Relaxed point defects in Ba2O3 (P4/nmm)

Each is one defect in a periodic cell, named by the atoms that it adds and removes. Nearby atoms may have rearranged, and its site needn't be the most stable one. Unless it was free, the lattice is the bulk crystal's, which may come from another functional.

One O vacancy (Ba32O47, charge +1, atomic moments summing to 0.9 μB), loosely relaxed in r2SCAN:
79
Lattice="7.6902 7.6902 0 -7.6902 7.6902 0 0 0 12.6357" pbc="T T T"
Ba -0.922 6.765 1.331
Ba 2.844 6.763 1.338
Ba -0.921 10.537 1.332
Ba 2.841 10.537 1.338
Ba -1.098 3.027 1.362
Ba 3.024 3.028 1.369
O -2.884 4.805 1.418
O 4.803 4.808 1.419
Ba -4.668 6.583 1.368
O 0.964 8.648 1.393
Ba -1.099 14.271 1.361
O 0.962 4.752 1.476
O -2.945 8.649 1.481
O 4.863 8.649 1.476
O 0.963 12.553 1.478
O -0.953 2.875 3.875
O 2.873 2.875 3.877
O -4.814 6.735 3.877
O -0.963 6.727 3.878
O 2.885 6.728 3.878
O 6.734 6.735 3.874
O -0.962 10.573 3.879
O 2.885 10.572 3.878
Ba 0.961 4.806 4.518
Ba -2.886 8.651 4.518
Ba 4.807 8.651 4.52
Ba 0.961 12.496 4.517
Ba -2.886 4.806 4.612
Ba 4.805 4.806 4.61
Ba 0.961 8.652 4.577
Ba -6.729 8.649 4.69
O -0.973 2.899 5.355
O 2.896 2.895 5.358
O -4.791 6.718 5.358
O -0.965 6.73 5.36
O 2.885 6.728 5.36
O 6.714 6.714 5.355
O -0.963 10.575 5.361
O 2.884 10.576 5.36
O 0.946 0.959 7.034
O -2.878 4.798 7.213
O 0.962 4.799 7.228
O 4.81 4.81 7.213
O 0.959 8.649 7.206
O 4.81 8.65 7.228
O -2.894 8.65 7.228
O 0.961 12.501 7.228
Ba -0.888 2.809 8.005
Ba 2.808 2.808 8
Ba -0.975 6.717 7.999
Ba 2.895 6.718 7.995
Ba -4.883 6.803 8.001
Ba 6.803 6.802 8.004
Ba -0.973 10.585 7.997
Ba 2.894 10.586 7.994
O -2.89 4.811 8.688
O 0.961 4.812 8.713
O 4.801 4.803 8.688
O -2.88 8.653 8.713
O 0.962 8.652 8.684
O 4.802 8.653 8.714
O 0.96 12.493 8.713
O -6.712 8.656 9.059
Ba -2.878 4.808 11.186
Ba 0.951 8.651 11.201
Ba -2.875 12.495 11.189
Ba 0.952 4.802 11.259
O -0.966 6.724 11.309
O 2.886 6.725 11.309
Ba -2.883 8.65 11.257
Ba 4.819 8.65 11.255
O -0.967 10.576 11.308
O 2.888 10.575 11.31
Ba 0.952 12.501 11.258
Ba 0.954 0.959 11.368
O -0.963 2.884 11.413
O 2.883 2.885 11.419
O -4.807 6.728 11.42
O 6.727 6.729 11.415
